Relaxed structures: P-421c Pd4Se(100) on R-3 CaSnO3(10-14)

3 cells of Pd4Se(100) on 2 of CaSnO3(10-14), with [001] along [1-210]; the film is strained by +3.2% and −3.1% in the plane and +0.2% along its normal. The learned potential PET-MAD placed the film on the substrate, for up to three pairs of terminations. DFT then relaxed up to 6 Å on each side of the interface, with the rest of the substrate held and the rest of the film rigid, and the same atoms of each slab alone.

The interface (28 Ca, 84 O, 60 Pd, 15 Se and 28 Sn atoms), relaxed in r2SCAN+rVV10:
215
Lattice="5.5036 0 0 0 16.2775 0 0 0 48" pbc="T T F"
O 3.832 0.21 7.156
O 3.832 8.349 7.156
O 5.064 5.6 7.781
O 5.064 13.739 7.781
O 0.91 1.284 7.866
O 0.91 9.422 7.866
Sn 5.427 7.565 8.126
Sn 5.427 15.704 8.126
Ca 5.488 3.33 8.237
Ca 5.488 11.469 8.237
Ca 2.918 5.326 8.541
Ca 2.918 13.464 8.541
Sn 2.73 0.902 8.678
Sn 2.73 9.041 8.678
O 3.362 2.914 8.878
O 3.362 11.053 8.878
O 1.753 7.175 9.009
O 1.753 15.313 9.009
O 4.33 8.088 9.774
O 4.33 16.227 9.774
O 1.128 4.163 10.006
O 1.128 12.302 10.006
O 2.09 1.298 10.681
O 3.705 5.09 10.732
O 2.09 9.437 10.681
O 3.705 13.229 10.732
Sn 2.743 3.206 10.948
Sn 2.743 11.345 10.948
Ca 2.737 7.132 11.214
Ca 2.737 15.271 11.214
Ca 0.01 0.783 11.48
Ca 0.01 8.922 11.48
Sn 0.004 4.688 11.658
Sn 0.004 12.827 11.658
O 4.544 2.817 11.867
O 4.544 10.956 11.867
O 0.659 6.604 11.972
O 0.659 14.743 11.972
O 1.628 3.708 12.618
O 1.628 11.846 12.618
O 3.876 7.909 12.999
O 3.876 16.048 12.999
O 0.962 0.671 13.72
O 4.838 5.008 13.658
O 0.962 8.81 13.72
O 4.838 13.147 13.658
Sn 0 6.93 13.949
Sn 0 15.069 13.949
Ca 0 2.704 14.146
Ca 0 10.842 14.146
Ca 2.752 4.496 14.448
Ca 2.752 12.634 14.448
Sn 2.752 0.269 14.645
Sn 2.752 8.408 14.645
O 3.418 2.191 14.936
O 1.79 6.528 14.874
O 3.418 10.33 14.936
O 1.79 14.667 14.874
O 4.379 7.429 15.595
O 4.379 15.568 15.595
O 1.124 3.492 15.976
O 1.124 11.63 15.976
O 2.086 0.591 16.636
O 2.086 8.73 16.636
O 3.713 4.393 16.697
O 3.713 12.531 16.697
Sn 2.752 2.513 16.927
Sn 2.752 10.652 16.927
Ca 2.752 6.425 17.123
Ca 2.752 14.564 17.123
Ca 0 0.079 17.426
Ca 0 8.217 17.426
Sn 0 3.991 17.622
Sn 0 12.13 17.622
O 4.542 2.111 17.852
O 0.666 5.913 17.914
O 4.542 10.25 17.852
O 0.666 14.052 17.914
O 1.628 3.012 18.573
O 1.628 11.151 18.573
O 3.876 7.213 18.954
O 3.876 15.352 18.954
O 4.838 4.312 19.613
O 4.838 12.451 19.613
O 0.962 8.114 19.675
O 0.962 16.253 19.675
Sn 0 6.234 19.905
Sn 0 14.373 19.905
Ca 0 2.008 20.101
Ca 0 10.147 20.101
Ca 2.752 3.8 20.404
Ca 2.752 11.939 20.404
Sn 2.752 7.713 20.6
Sn 2.752 15.851 20.6
O 1.79 5.833 20.83
O 1.79 13.972 20.83
O 3.418 1.496 20.891
O 3.418 9.634 20.891
O 4.379 6.734 21.551
O 4.379 14.872 21.551
O 1.124 2.796 21.932
O 1.124 10.935 21.932
O 3.715 3.688 22.65
O 2.086 8.042 22.568
O 2.093 16.19 22.586
O 3.698 11.843 22.686
Sn 2.751 1.833 22.904
Sn 2.749 9.952 22.879
Ca 2.735 5.718 23.066
Ca 2.759 13.898 23.096
Ca 5.489 7.576 23.335
Ca 0.009 15.677 23.329
Sn 0.004 3.298 23.577
Sn 0.006 11.425 23.575
O 4.563 1.416 23.798
O 0.624 5.225 23.785
O 4.525 9.581 23.841
O 0.649 13.364 23.799
O 1.615 10.446 24.514
O 1.653 2.378 24.572
O 3.873 6.555 24.816
O 3.884 14.713 24.909
O 0.971 7.47 25.479
O 1.048 15.57 25.547
O 4.83 3.632 25.584
O 4.947 11.766 25.59
Sn 0.003 5.589 25.749
Sn 0.041 13.733 25.772
Ca 5.47 1.271 25.993
Ca 0.034 9.403 26.153
Ca 2.879 11.261 26.184
Ca 2.798 3.206 26.524
Sn 2.753 7.076 26.458
O 1.782 5.197 26.619
Sn 2.777 15.159 26.634
O 3.34 9.013 26.689
O 1.834 13.255 26.651
O 3.353 0.902 26.836
O 4.428 6.236 27.342
O 4.497 14.289 27.394
Pd 1.72 0.84 28.408
Pd 2.273 9.407 28.546
Pd 1.534 12.157 28.542
Pd 1.349 6.819 28.72
Pd 4.41 0.602 28.863
Pd 0.031 3.026 29.11
Pd 4.227 11.299 29.162
Pd 4.234 5.6 29.328
Pd 4.95 8.625 29.293
Pd 5.018 13.898 29.396
Pd 2.453 14.614 29.519
Pd 2.833 3.273 29.699
Se 0.857 10.48 30.138
Se 0.998 4.908 30.213
Se 0.628 16.001 30.269
Pd 2.83 7.502 30.713
Pd 2.574 12.193 31.047
Pd 2.689 0.978 31.071
Pd 5.461 1.725 31.537
Pd 0.111 7.019 31.497
Pd 5.411 12.487 31.618
Pd 4.429 4.434 31.737
Pd 4.246 9.88 31.749
Pd 4.365 15.235 31.811
Pd 1.513 9.433 32.238
Pd 1.67 3.944 32.319
Pd 1.603 14.757 32.28
Se 3.539 2.41 32.95
Se 3.592 7.834 32.951
Se 3.527 13.266 32.983
Pd 1.651 0.951 33.647
Pd 1.692 6.415 33.628
Pd 1.663 11.801 33.671
Pd 4.412 0.398 34.145
Pd 4.412 5.824 34.145
Pd 4.412 11.249 34.145
Pd 5.456 3.106 34.372
Pd 5.456 8.532 34.372
Pd 5.456 13.957 34.372
Pd 2.698 3.647 34.914
Pd 2.698 9.073 34.914
Pd 2.698 14.499 34.914
Se 0.804 5.125 35.577
Se 0.804 10.551 35.577
Se 0.804 15.976 35.577
Pd 2.705 1.169 36.267
Pd 2.705 6.595 36.267
Pd 2.705 12.021 36.267
Pd 5.482 1.705 36.792
Pd 5.482 7.131 36.792
Pd 5.482 12.557 36.792
Pd 4.411 4.394 36.975
Pd 4.411 9.819 36.975
Pd 4.411 15.245 36.975
Pd 1.678 3.928 37.502
Pd 1.678 9.354 37.502
Pd 1.678 14.779 37.502
Se 3.582 2.369 38.234
Se 3.582 7.795 38.234
Se 3.582 13.221 38.234
Pd 1.707 1.004 39.023
Pd 1.707 6.43 39.023
Pd 1.707 11.856 39.023
Pd 4.494 0.402 39.396
Pd 4.494 5.828 39.396
Pd 4.494 11.254 39.396
Pd 5.462 3.16 39.607
Pd 5.462 8.585 39.607
Pd 5.462 14.011 39.607
Pd 2.706 3.819 40.016
Pd 2.706 9.245 40.016
Pd 2.706 14.671 40.016
Se 0.804 5.078 40.855
Se 0.804 10.504 40.855
Se 0.804 15.93 40.855

The strained slab of P-421c Pd4Se(100) alone (60 Pd and 15 Se atoms), relaxed in r2SCAN+rVV10:
75
Lattice="5.5036 0 0 0 16.2775 0 0 0 25.6" pbc="T T F"
Pd 2.854 1.649 6.225
Pd 1.845 12.145 6.715
Pd 3.422 7.149 6.835
Se 1.68 16.073 7.042
Se 2.236 5.029 7.114
Pd 4.521 11.911 7.266
Pd 4.953 0.551 7.561
Pd 5.459 5.605 7.721
Pd 0.18 8.379 7.66
Pd 2.991 9.594 7.72
Pd 0.984 2.997 7.793
Pd 3.243 14.359 7.785
Pd 3.795 3.358 7.941
Pd 0.441 14.186 7.85
Se 0.806 10.598 8.253
Pd 2.556 0.965 9.032
Pd 2.591 6.31 9.211
Pd 2.666 12.04 9.293
Pd 5.461 1.706 9.909
Pd 5.468 12.487 9.881
Pd 5.492 7.076 9.952
Pd 4.458 9.885 9.966
Pd 4.51 15.376 9.981
Pd 4.652 4.459 10.118
Pd 1.769 3.913 10.303
Pd 1.676 14.796 10.29
Pd 1.649 9.376 10.369
Se 3.499 7.875 11.047
Se 3.498 2.425 11.09
Se 3.545 13.402 11.111
Pd 1.729 0.869 11.786
Pd 1.744 6.303 11.837
Pd 1.737 11.806 11.859
Pd 4.447 0.426 12.321
Pd 4.447 5.852 12.321
Pd 4.447 11.277 12.321
Pd 5.49 3.134 12.548
Pd 5.49 8.56 12.548
Pd 5.49 13.986 12.548
Pd 2.732 3.675 13.09
Pd 2.732 9.101 13.09
Pd 2.732 14.527 13.09
Se 0.838 5.153 13.753
Se 0.838 10.579 13.753
Se 0.838 16.005 13.753
Pd 2.739 1.197 14.443
Pd 2.739 6.623 14.443
Pd 2.739 12.049 14.443
Pd 0.013 1.733 14.968
Pd 0.013 7.159 14.968
Pd 0.013 12.585 14.968
Pd 4.446 4.422 15.151
Pd 4.446 9.847 15.151
Pd 4.446 15.273 15.151
Pd 1.713 3.956 15.678
Pd 1.713 9.382 15.678
Pd 1.713 14.807 15.678
Se 3.616 2.397 16.41
Se 3.616 7.823 16.41
Se 3.616 13.249 16.41
Pd 1.742 1.032 17.198
Pd 1.742 6.458 17.198
Pd 1.742 11.884 17.198
Pd 4.528 0.43 17.572
Pd 4.528 5.856 17.572
Pd 4.528 11.282 17.572
Pd 5.497 3.188 17.782
Pd 5.497 8.613 17.782
Pd 5.497 14.039 17.782
Pd 2.741 3.847 18.192
Pd 2.741 9.273 18.192
Pd 2.741 14.699 18.192
Se 0.838 5.106 19.031
Se 0.838 10.532 19.031
Se 0.838 15.958 19.031

The interface (28 Ca, 84 O, 60 Pd, 15 Se and 28 Sn atoms), relaxed in r2SCAN+rVV10:
215
Lattice="5.5036 0 0 0 16.2775 0 0 0 48" pbc="T T F"
O 3.832 0.21 7.184
O 3.832 8.349 7.184
O 5.064 5.6 7.809
O 5.064 13.739 7.809
O 0.91 1.284 7.894
O 0.91 9.422 7.894
Sn 5.427 7.565 8.154
Sn 5.427 15.704 8.154
Ca 5.488 3.33 8.264
Ca 5.488 11.469 8.264
Ca 2.918 5.326 8.569
Ca 2.918 13.464 8.569
Sn 2.73 0.902 8.706
Sn 2.73 9.041 8.706
O 3.362 2.914 8.906
O 3.362 11.053 8.906
O 1.753 7.175 9.037
O 1.753 15.313 9.037
O 4.33 8.088 9.802
O 4.33 16.227 9.802
O 1.128 4.163 10.034
O 1.128 12.302 10.034
O 2.09 1.298 10.709
O 2.09 9.437 10.709
O 3.705 5.09 10.76
O 3.705 13.229 10.76
Sn 2.743 3.206 10.976
Sn 2.743 11.345 10.976
Ca 2.737 7.132 11.242
Ca 2.737 15.271 11.242
Ca 0.01 0.783 11.508
Ca 0.01 8.922 11.508
Sn 0.004 4.688 11.686
Sn 0.004 12.827 11.686
O 4.544 2.817 11.895
O 4.544 10.956 11.895
O 0.659 6.604 12
O 0.659 14.743 12
O 1.628 3.708 12.646
O 1.628 11.846 12.646
O 3.876 7.909 13.027
O 3.876 16.048 13.027
O 0.962 0.671 13.747
O 4.838 5.008 13.686
O 0.962 8.81 13.747
O 4.838 13.147 13.686
Sn 0 6.93 13.977
Sn 0 15.069 13.977
Ca 0 2.704 14.173
Ca 0 10.842 14.173
Ca 2.752 4.496 14.476
Ca 2.752 12.634 14.476
Sn 2.752 0.269 14.673
Sn 2.752 8.408 14.673
O 1.79 6.528 14.902
O 1.79 14.667 14.902
O 3.418 2.191 14.964
O 3.418 10.33 14.964
O 4.379 7.429 15.623
O 4.379 15.568 15.623
O 1.124 3.492 16.004
O 1.124 11.63 16.004
O 2.086 0.591 16.664
O 3.713 4.393 16.725
O 2.086 8.73 16.664
O 3.713 12.531 16.725
Sn 2.752 2.513 16.955
Sn 2.752 10.652 16.955
Ca 2.752 6.425 17.151
Ca 2.752 14.564 17.151
Ca 0 0.079 17.454
Ca 0 8.217 17.454
Sn 0 3.991 17.65
Sn 0 12.13 17.65
O 4.542 2.111 17.88
O 0.666 5.913 17.942
O 4.542 10.25 17.88
O 0.666 14.052 17.942
O 1.628 3.012 18.601
O 1.628 11.151 18.601
O 3.876 7.213 18.982
O 3.876 15.352 18.982
O 4.838 4.312 19.641
O 4.838 12.451 19.641
O 0.962 8.114 19.703
O 0.962 16.253 19.703
Sn 0 6.234 19.933
Sn 0 14.373 19.933
Ca 0 2.008 20.129
Ca 0 10.147 20.129
Ca 2.752 3.8 20.432
Ca 2.752 11.939 20.432
Sn 2.752 7.713 20.628
Sn 2.752 15.851 20.628
O 3.418 1.496 20.919
O 1.79 5.833 20.858
O 3.418 9.634 20.919
O 1.79 13.972 20.858
O 4.379 6.734 21.578
O 4.379 14.872 21.578
O 1.124 2.796 21.96
O 1.124 10.935 21.96
O 2.104 8.049 22.616
O 2.103 16.183 22.618
O 3.713 3.671 22.685
O 3.714 11.847 22.675
Sn 2.757 1.818 22.922
Sn 2.75 9.976 22.921
Ca 2.727 5.693 23.07
Ca 2.766 13.872 23.131
Ca 5.502 7.582 23.31
Ca 0.026 15.647 23.352
Sn 0.009 3.286 23.598
Sn 0.005 11.45 23.601
O 4.571 1.406 23.83
O 0.589 5.225 23.768
O 4.554 9.579 23.822
O 0.654 13.37 23.858
O 1.665 2.36 24.601
O 1.637 10.517 24.574
O 3.916 6.592 24.741
O 3.94 14.74 24.905
O 4.856 3.61 25.624
O 0.901 7.494 25.567
O 4.831 11.767 25.588
O 1.053 15.58 25.574
Sn 5.49 5.591 25.737
Sn 0.027 13.708 25.857
Ca 5.473 1.225 25.992
Ca 5.398 9.427 26.059
O 1.875 5.197 26.343
Sn 2.755 7.107 26.317
Ca 2.787 11.271 26.443
Ca 2.815 3.17 26.491
Sn 2.818 15.133 26.569
O 3.269 8.975 26.711
O 1.81 13.325 26.709
O 3.426 0.791 26.934
O 4.251 6.1 27.294
O 4.355 14.083 27.481
Se 0.724 10.892 28.614
Se 0.735 0.069 28.721
Pd 4.125 1.33 29.041
Se 0.868 5.464 28.96
Pd 4.407 12.46 29.145
Pd 4.336 6.824 29.287
Pd 1.566 2.103 29.707
Pd 1.652 7.537 29.812
Pd 1.641 12.894 29.76
Pd 2.698 10.226 29.971
Pd 2.599 15.595 30.078
Pd 2.734 4.731 30.195
Pd 5.432 9.62 30.471
Pd 5.34 15.028 30.517
Pd 5.396 4.1 30.599
Se 3.525 2.581 31.137
Se 3.585 8.19 31.156
Se 3.489 13.545 31.181
Pd 5.431 1.203 31.8
Pd 5.386 12.065 31.804
Pd 5.425 6.633 31.857
Pd 2.666 11.549 32.406
Pd 2.671 0.682 32.45
Pd 2.686 6.198 32.459
Pd 1.635 3.377 32.632
Pd 1.637 8.847 32.602
Pd 1.587 14.238 32.598
Pd 4.349 3.93 33.14
Pd 4.395 9.382 33.131
Pd 4.361 14.772 33.143
Se 0.762 5.397 33.822
Se 0.765 10.849 33.815
Se 0.75 16.26 33.833
Pd 4.388 1.467 34.464
Pd 4.388 6.893 34.464
Pd 4.388 12.319 34.464
Pd 1.64 2.014 35.003
Pd 1.64 7.439 35.003
Pd 1.64 12.865 35.003
Pd 2.683 4.731 35.231
Pd 2.683 10.157 35.231
Pd 2.683 15.583 35.231
Pd 5.429 4.19 35.773
Pd 5.429 9.616 35.773
Pd 5.429 15.041 35.773
Se 3.54 2.678 36.421
Se 3.54 8.104 36.421
Se 3.54 13.529 36.421
Pd 5.463 1.217 37.147
Pd 5.463 6.643 37.147
Pd 5.463 12.069 37.147
Pd 2.715 0.715 37.666
Pd 2.715 6.141 37.666
Pd 2.715 11.566 37.666
Pd 1.654 3.503 37.792
Pd 1.654 8.928 37.792
Pd 1.654 14.354 37.792
Pd 4.443 3.884 38.325
Pd 4.443 9.31 38.325
Pd 4.443 14.736 38.325
Se 0.774 0.077 39.237
Se 0.774 5.502 39.237
Se 0.774 10.928 39.237
Pd 4.426 1.518 39.857
Pd 4.426 6.944 39.857
Pd 4.426 12.37 39.857
Pd 1.815 2.101 40.098
Pd 1.815 7.527 40.098
Pd 1.815 12.953 40.098
Pd 2.785 4.653 40.299
Pd 2.785 10.079 40.299
Pd 2.785 15.505 40.299
Pd 5.384 3.957 40.835
Pd 5.384 9.383 40.835
Pd 5.384 14.808 40.835

The strained slab of P-421c Pd4Se(100) alone (60 Pd and 15 Se atoms), relaxed in r2SCAN+rVV10:
75
Lattice="5.5036 0 0 0 16.2775 0 0 0 25.6" pbc="T T F"
Se 0.788 5.418 6.687
Se 0.788 10.844 6.688
Se 0.788 16.27 6.688
Pd 4.347 1.218 7.479
Pd 4.347 6.644 7.479
Pd 4.346 12.069 7.48
Pd 1.565 1.94 7.941
Pd 1.564 7.366 7.941
Pd 1.564 12.792 7.942
Pd 2.561 4.7 8.187
Pd 2.561 10.126 8.188
Pd 2.561 15.552 8.187
Pd 5.363 4.141 8.553
Pd 5.363 9.567 8.552
Pd 5.363 14.994 8.553
Se 3.513 2.695 9.243
Se 3.512 8.12 9.243
Se 3.513 13.546 9.243
Pd 5.404 1.175 10.02
Pd 5.404 6.6 10.019
Pd 5.403 12.025 10.02
Pd 2.688 0.673 10.555
Pd 2.688 6.099 10.556
Pd 2.688 11.525 10.556
Pd 1.605 3.36 10.697
Pd 1.605 8.786 10.697
Pd 1.605 14.212 10.696
Pd 4.374 3.897 11.238
Pd 4.374 9.323 11.238
Pd 4.374 14.749 11.238
Se 0.769 5.377 11.946
Se 0.769 10.803 11.946
Se 0.769 16.228 11.946
Pd 4.386 1.442 12.582
Pd 4.386 6.867 12.582
Pd 4.386 12.293 12.582
Pd 1.638 1.988 13.122
Pd 1.638 7.414 13.122
Pd 1.638 12.84 13.122
Pd 2.681 4.706 13.349
Pd 2.681 10.132 13.349
Pd 2.681 15.558 13.349
Pd 5.427 4.164 13.891
Pd 5.427 9.59 13.891
Pd 5.427 15.016 13.891
Se 3.538 2.652 14.54
Se 3.538 8.078 14.54
Se 3.538 13.504 14.54
Pd 5.461 1.192 15.266
Pd 5.461 6.618 15.266
Pd 5.461 12.043 15.266
Pd 2.712 0.689 15.785
Pd 2.712 6.115 15.785
Pd 2.712 11.541 15.785
Pd 1.652 3.477 15.911
Pd 1.652 8.903 15.911
Pd 1.652 14.329 15.911
Pd 4.441 3.859 16.444
Pd 4.441 9.285 16.444
Pd 4.441 14.71 16.444
Se 0.772 0.051 17.356
Se 0.772 5.477 17.356
Se 0.772 10.903 17.356
Pd 4.424 1.492 17.975
Pd 4.424 6.918 17.975
Pd 4.424 12.344 17.975
Pd 1.813 2.076 18.216
Pd 1.813 7.502 18.216
Pd 1.813 12.927 18.216
Pd 2.783 4.628 18.418
Pd 2.783 10.053 18.418
Pd 2.783 15.479 18.418
Pd 5.381 3.931 18.953
Pd 5.381 9.357 18.953
Pd 5.381 14.783 18.953
